Relaxed structures from a DFT study of MoOBr2 adsorbed on Mo(111)

They can include metastable forms and reference structures, such as a clean host or a free molecule. Learned potentials proposed many of the starting structures, and made any amorphous part.

A slab (Br2Mo85O), relaxed in rev-vdW-DF2 with the first 42 atoms held:
88
Lattice="11.7814 0 0 -5.8907 10.203 0 0 0 25" pbc="T T F"
Mo 9.257 0.486 6
Mo 1.683 1.943 6
Mo 5.891 3.401 6
Mo -1.683 4.859 6
Mo 2.525 6.316 6
Mo 6.732 7.774 6
Mo -0.841 9.231 6
Mo 6.732 0.972 6.909
Mo -0.841 2.429 6.909
Mo 3.366 3.887 6.909
Mo 7.574 5.344 6.909
Mo 0 6.802 6.909
Mo 4.208 8.26 6.909
Mo -3.366 9.717 6.909
Mo 0 0 7.818
Mo 4.208 1.458 7.818
Mo 8.415 2.915 7.818
Mo 0.842 4.373 7.818
Mo 5.049 5.83 7.818
Mo -2.525 7.288 7.818
Mo 1.683 8.745 7.818
Mo 9.257 0.486 8.727
Mo 1.683 1.943 8.727
Mo 5.891 3.401 8.727
Mo -1.683 4.859 8.727
Mo 2.525 6.316 8.727
Mo 6.732 7.774 8.727
Mo -0.841 9.231 8.727
Mo 6.732 0.972 9.636
Mo -0.841 2.429 9.636
Mo 3.366 3.887 9.636
Mo 7.574 5.344 9.636
Mo 0 6.802 9.636
Mo 4.208 8.26 9.636
Mo -3.366 9.717 9.636
Mo 0 0 10.545
Mo 4.208 1.458 10.545
Mo 8.415 2.915 10.545
Mo 0.842 4.373 10.545
Mo 5.049 5.83 10.545
Mo -2.525 7.288 10.545
Mo 1.683 8.745 10.545
Mo 9.261 0.479 11.466
Mo 1.677 1.944 11.471
Mo 5.888 3.402 11.465
Mo -1.677 4.856 11.452
Mo 2.521 6.309 11.468
Mo 6.73 7.776 11.466
Mo -0.833 9.234 11.464
Mo 6.728 0.968 12.39
Mo -0.857 2.421 12.375
Mo 3.368 3.887 12.392
Mo 7.572 5.34 12.398
Mo -0.003 6.796 12.401
Mo 4.208 8.261 12.399
Mo -3.369 9.714 12.395
Mo 11.773 0.006 13.304
Mo 4.204 1.449 13.296
Mo 8.42 2.909 13.258
Mo 0.812 4.362 13.312
Mo 5.061 5.839 13.293
Mo -2.525 7.297 13.261
Mo 1.677 8.732 13.294
Mo 1.679 1.961 14.225
Mo -1.703 4.861 14.227
Mo 9.23 0.509 14.274
Mo 5.899 3.398 14.254
Mo 2.524 6.292 14.262
Mo 6.766 7.792 14.27
Mo -0.874 9.215 14.263
Mo 6.718 0.957 15.016
Mo 3.387 3.873 15.008
Mo 7.567 5.35 15.037
Mo 0.009 6.812 15.049
Mo 4.209 8.267 15.015
Mo -3.374 9.741 15.024
Mo -0.876 2.381 15.083
Mo 4.209 1.461 15.747
Mo 5.039 5.836 15.742
Mo 1.696 8.719 15.749
Mo 0.851 4.42 15.832
Mo 5.885 10.175 15.78
Mo 8.313 2.894 15.888
Mo -2.556 7.289 15.906
Mo -1.681 4.83 16.782
Br -0.088 2.703 17.646
O -2.312 6.466 17.605
Br 8.288 3.438 18.369

A slab (Br2Mo85O), relaxed in rev-vdW-DF2 with the first 42 atoms held:
88
Lattice="11.7814 0 0 -5.8907 10.203 0 0 0 25" pbc="T T F"
Mo 9.257 0.486 6
Mo 1.683 1.943 6
Mo 5.891 3.401 6
Mo -1.683 4.859 6
Mo 2.525 6.316 6
Mo 6.732 7.774 6
Mo -0.841 9.231 6
Mo 6.732 0.972 6.909
Mo -0.841 2.429 6.909
Mo 3.366 3.887 6.909
Mo 7.574 5.344 6.909
Mo 0 6.802 6.909
Mo 4.208 8.26 6.909
Mo -3.366 9.717 6.909
Mo 0 0 7.818
Mo 4.208 1.458 7.818
Mo 8.415 2.915 7.818
Mo 0.842 4.373 7.818
Mo 5.049 5.83 7.818
Mo -2.525 7.288 7.818
Mo 1.683 8.745 7.818
Mo 9.257 0.486 8.727
Mo 1.683 1.943 8.727
Mo 5.891 3.401 8.727
Mo -1.683 4.859 8.727
Mo 2.525 6.316 8.727
Mo 6.732 7.774 8.727
Mo -0.841 9.231 8.727
Mo 6.732 0.972 9.636
Mo -0.841 2.429 9.636
Mo 3.366 3.887 9.636
Mo 7.574 5.344 9.636
Mo 0 6.802 9.636
Mo 4.208 8.26 9.636
Mo -3.366 9.717 9.636
Mo 0 0 10.545
Mo 4.208 1.458 10.545
Mo 8.415 2.915 10.545
Mo 0.842 4.373 10.545
Mo 5.049 5.83 10.545
Mo -2.525 7.288 10.545
Mo 1.683 8.745 10.545
Mo 9.261 0.49 11.46
Mo 1.678 1.942 11.453
Mo 5.894 3.404 11.464
Mo -1.679 4.86 11.465
Mo 2.523 6.311 11.47
Mo 6.733 7.779 11.473
Mo -0.847 9.227 11.47
Mo 6.731 0.966 12.375
Mo -0.839 2.425 12.394
Mo 3.373 3.872 12.381
Mo 7.568 5.345 12.388
Mo -0.009 6.799 12.389
Mo 4.202 8.257 12.39
Mo -3.355 9.717 12.404
Mo 4.202 1.452 13.264
Mo 8.431 2.925 13.293
Mo 0.85 4.354 13.309
Mo 5.032 5.816 13.295
Mo -2.546 7.297 13.302
Mo 1.674 8.746 13.284
Mo -5.883 10.199 13.304
Mo 9.213 0.488 14.25
Mo 1.701 1.945 14.248
Mo 2.495 6.299 14.232
Mo 5.872 3.378 14.252
Mo -1.687 4.878 14.263
Mo 6.705 7.781 14.259
Mo -0.879 9.258 14.28
Mo 6.751 0.972 15.008
Mo 7.543 5.348 15.013
Mo -0.016 6.819 15.009
Mo 4.166 8.234 15.004
Mo -0.851 2.43 15.072
Mo 3.404 3.882 15.091
Mo -3.369 9.692 15.147
Mo 1.668 8.741 15.735
Mo 8.425 2.939 15.755
Mo 0.729 4.385 15.821
Mo 5.067 5.836 15.769
Mo -2.528 7.219 15.768
Mo 5.786 10.195 15.797
Mo 4.385 1.438 15.88
Mo 1.84 1.903 16.771
O -4.367 10.164 16.969
Br 2.571 4.318 17.681
Br 4.003 1.195 18.374

A slab (Br2Mo85O), relaxed in rev-vdW-DF2 with the first 42 atoms held:
88
Lattice="11.7814 0 0 -5.8907 10.203 0 0 0 25" pbc="T T F"
Mo 9.257 0.486 6
Mo 1.683 1.943 6
Mo 5.891 3.401 6
Mo -1.683 4.859 6
Mo 2.525 6.316 6
Mo 6.732 7.774 6
Mo -0.841 9.231 6
Mo 6.732 0.972 6.909
Mo -0.841 2.429 6.909
Mo 3.366 3.887 6.909
Mo 7.574 5.344 6.909
Mo 0 6.802 6.909
Mo 4.208 8.26 6.909
Mo -3.366 9.717 6.909
Mo 0 0 7.818
Mo 4.208 1.458 7.818
Mo 8.415 2.915 7.818
Mo 0.842 4.373 7.818
Mo 5.049 5.83 7.818
Mo -2.525 7.288 7.818
Mo 1.683 8.745 7.818
Mo 9.257 0.486 8.727
Mo 1.683 1.943 8.727
Mo 5.891 3.401 8.727
Mo -1.683 4.859 8.727
Mo 2.525 6.316 8.727
Mo 6.732 7.774 8.727
Mo -0.841 9.231 8.727
Mo 6.732 0.972 9.636
Mo -0.841 2.429 9.636
Mo 3.366 3.887 9.636
Mo 7.574 5.344 9.636
Mo 0 6.802 9.636
Mo 4.208 8.26 9.636
Mo -3.366 9.717 9.636
Mo 0 0 10.545
Mo 4.208 1.458 10.545
Mo 8.415 2.915 10.545
Mo 0.842 4.373 10.545
Mo 5.049 5.83 10.545
Mo -2.525 7.288 10.545
Mo 1.683 8.745 10.545
Mo 2.517 6.324 11.447
Mo 9.257 0.481 11.468
Mo 1.681 1.942 11.461
Mo 5.891 3.4 11.466
Mo -1.69 4.865 11.47
Mo 6.734 7.773 11.463
Mo -0.838 9.226 11.473
Mo 6.737 0.971 12.397
Mo -0.844 2.429 12.385
Mo 3.366 3.884 12.39
Mo 7.576 5.342 12.392
Mo -0.007 6.785 12.397
Mo 4.205 8.252 12.401
Mo -3.365 9.711 12.391
Mo 4.198 1.466 13.287
Mo 8.413 2.921 13.286
Mo 0.833 4.381 13.264
Mo 5.046 5.83 13.263
Mo -2.515 7.285 13.307
Mo 1.674 8.722 13.307
Mo 5.884 10.186 13.289
Mo 1.665 1.956 14.246
Mo 2.531 6.287 14.235
Mo -0.833 9.235 14.249
Mo 9.265 0.509 14.261
Mo 5.881 3.422 14.264
Mo -1.652 4.857 14.286
Mo 6.734 7.747 14.253
Mo 6.724 0.992 15.008
Mo -0.849 2.412 15.016
Mo 3.362 3.878 15.042
Mo 7.564 5.345 15.025
Mo -3.37 9.721 15.006
Mo -0.043 6.792 15.148
Mo 4.219 8.243 15.065
Mo 4.179 1.458 15.74
Mo 8.405 2.92 15.733
Mo 5.891 10.189 15.749
Mo -2.59 7.312 15.771
Mo 1.726 8.796 15.789
Mo 0.846 4.241 15.884
Mo 5.075 5.826 15.876
Mo 2.429 6.232 16.8
O 0.83 7.399 16.952
Br 0.96 4.579 18.4
Br 4.453 5.746 18.371

A slab (Br2Mo85O), relaxed in rev-vdW-DF2 with the first 42 atoms held:
88
Lattice="11.7814 0 0 -5.8907 10.203 0 0 0 25" pbc="T T F"
Mo 9.257 0.486 6
Mo 1.683 1.943 6
Mo 5.891 3.401 6
Mo -1.683 4.859 6
Mo 2.525 6.316 6
Mo 6.732 7.774 6
Mo -0.841 9.231 6
Mo 6.732 0.972 6.909
Mo -0.841 2.429 6.909
Mo 3.366 3.887 6.909
Mo 7.574 5.344 6.909
Mo 0 6.802 6.909
Mo 4.208 8.26 6.909
Mo -3.366 9.717 6.909
Mo 0 0 7.818
Mo 4.208 1.458 7.818
Mo 8.415 2.915 7.818
Mo 0.842 4.373 7.818
Mo 5.049 5.83 7.818
Mo -2.525 7.288 7.818
Mo 1.683 8.745 7.818
Mo 9.257 0.486 8.727
Mo 1.683 1.943 8.727
Mo 5.891 3.401 8.727
Mo -1.683 4.859 8.727
Mo 2.525 6.316 8.727
Mo 6.732 7.774 8.727
Mo -0.841 9.231 8.727
Mo 6.732 0.972 9.636
Mo -0.841 2.429 9.636
Mo 3.366 3.887 9.636
Mo 7.574 5.344 9.636
Mo 0 6.802 9.636
Mo 4.208 8.26 9.636
Mo -3.366 9.717 9.636
Mo 0 0 10.545
Mo 4.208 1.458 10.545
Mo 8.415 2.915 10.545
Mo 0.842 4.373 10.545
Mo 5.049 5.83 10.545
Mo -2.525 7.288 10.545
Mo 1.683 8.745 10.545
Mo -1.683 4.859 11.44
Mo 9.26 0.484 11.464
Mo 1.683 1.939 11.467
Mo 5.886 3.403 11.468
Mo 2.524 6.316 11.465
Mo 6.729 7.774 11.466
Mo -0.833 9.238 11.47
Mo 6.728 0.97 12.398
Mo -0.844 2.428 12.392
Mo 3.367 3.884 12.394
Mo 7.571 5.341 12.396
Mo -0.004 6.797 12.395
Mo 4.205 8.257 12.401
Mo -3.368 9.718 12.4
Mo 11.773 0.002 13.296
Mo 4.2 1.456 13.303
Mo 8.419 2.917 13.256
Mo 0.833 4.37 13.257
Mo 5.053 5.836 13.298
Mo -2.529 7.29 13.257
Mo 1.675 8.74 13.293
Mo 5.899 3.39 14.25
Mo -1.692 4.861 14.203
Mo 2.515 6.281 14.245
Mo 9.225 0.507 14.255
Mo 1.669 1.975 14.259
Mo 6.773 7.783 14.258
Mo -0.877 9.21 14.261
Mo 6.722 0.967 15.019
Mo 3.369 3.882 15.02
Mo 7.558 5.343 15.035
Mo 0.005 6.801 15.032
Mo 4.197 8.259 15.006
Mo -3.377 9.728 15.019
Mo -0.85 2.414 15.052
Mo 11.755 0.002 15.748
Mo 4.201 1.458 15.744
Mo 5.041 5.834 15.745
Mo 1.686 8.726 15.743
Mo 8.43 2.923 15.916
Mo 0.803 4.358 15.917
Mo -2.525 7.255 15.96
Mo -1.69 4.864 16.761
O -2.283 6.555 17.665
Br 8.608 3.297 18.413
Br 0.422 4.494 18.416

A slab (Br2Mo85O), relaxed in rev-vdW-DF2 with the first 42 atoms held:
88
Lattice="11.7814 0 0 -5.8907 10.203 0 0 0 25" pbc="T T F"
Mo 9.257 0.486 6
Mo 1.683 1.943 6
Mo 5.891 3.401 6
Mo -1.683 4.859 6
Mo 2.525 6.316 6
Mo 6.732 7.774 6
Mo -0.841 9.231 6
Mo 6.732 0.972 6.909
Mo -0.841 2.429 6.909
Mo 3.366 3.887 6.909
Mo 7.574 5.344 6.909
Mo 0 6.802 6.909
Mo 4.208 8.26 6.909
Mo -3.366 9.717 6.909
Mo 0 0 7.818
Mo 4.208 1.458 7.818
Mo 8.415 2.915 7.818
Mo 0.842 4.373 7.818
Mo 5.049 5.83 7.818
Mo -2.525 7.288 7.818
Mo 1.683 8.745 7.818
Mo 9.257 0.486 8.727
Mo 1.683 1.943 8.727
Mo 5.891 3.401 8.727
Mo -1.683 4.859 8.727
Mo 2.525 6.316 8.727
Mo 6.732 7.774 8.727
Mo -0.841 9.231 8.727
Mo 6.732 0.972 9.636
Mo -0.841 2.429 9.636
Mo 3.366 3.887 9.636
Mo 7.574 5.344 9.636
Mo 0 6.802 9.636
Mo 4.208 8.26 9.636
Mo -3.366 9.717 9.636
Mo 0 0 10.545
Mo 4.208 1.458 10.545
Mo 8.415 2.915 10.545
Mo 0.842 4.373 10.545
Mo 5.049 5.83 10.545
Mo -2.525 7.288 10.545
Mo 1.683 8.745 10.545
Mo -1.685 4.863 11.447
Mo 9.254 0.488 11.472
Mo 1.676 1.946 11.468
Mo 5.893 3.405 11.47
Mo 2.528 6.314 11.47
Mo 6.733 7.779 11.474
Mo -0.841 9.227 11.466
Mo 6.732 0.966 12.387
Mo -0.851 2.422 12.38
Mo 3.368 3.883 12.381
Mo 7.567 5.356 12.401
Mo 0.004 6.789 12.368
Mo 4.209 8.255 12.391
Mo -3.375 9.717 12.383
Mo 11.759 0.015 13.309
Mo 4.203 1.457 13.297
Mo 8.397 2.924 13.303
Mo 0.83 4.369 13.311
Mo 5.069 5.838 13.31
Mo -2.529 7.286 13.314
Mo 1.678 8.725 13.296
Mo 1.682 1.941 14.233
Mo 5.886 3.404 14.243
Mo -1.688 4.856 14.175
Mo -0.856 9.223 14.211
Mo 9.241 0.469 14.264
Mo 2.522 6.292 14.256
Mo 6.762 7.778 14.296
Mo 6.708 0.934 15.012
Mo 3.371 3.876 15.017
Mo 4.196 8.259 15.024
Mo -3.387 9.761 15.018
Mo -0.863 2.417 15.097
Mo 7.531 5.364 15.15
Mo 0.035 6.806 15.066
Mo 4.191 1.456 15.751
Mo 8.344 2.844 15.814
Mo 4.982 5.86 15.781
Mo 1.71 8.753 15.777
Mo 5.873 10.171 15.784
Mo 0.933 4.371 15.857
Mo -2.544 7.403 15.861
Mo -1.734 4.936 16.603
O 8.093 4.48 16.992
Br -0.243 2.83 17.74
Br -0.54 7.146 17.705
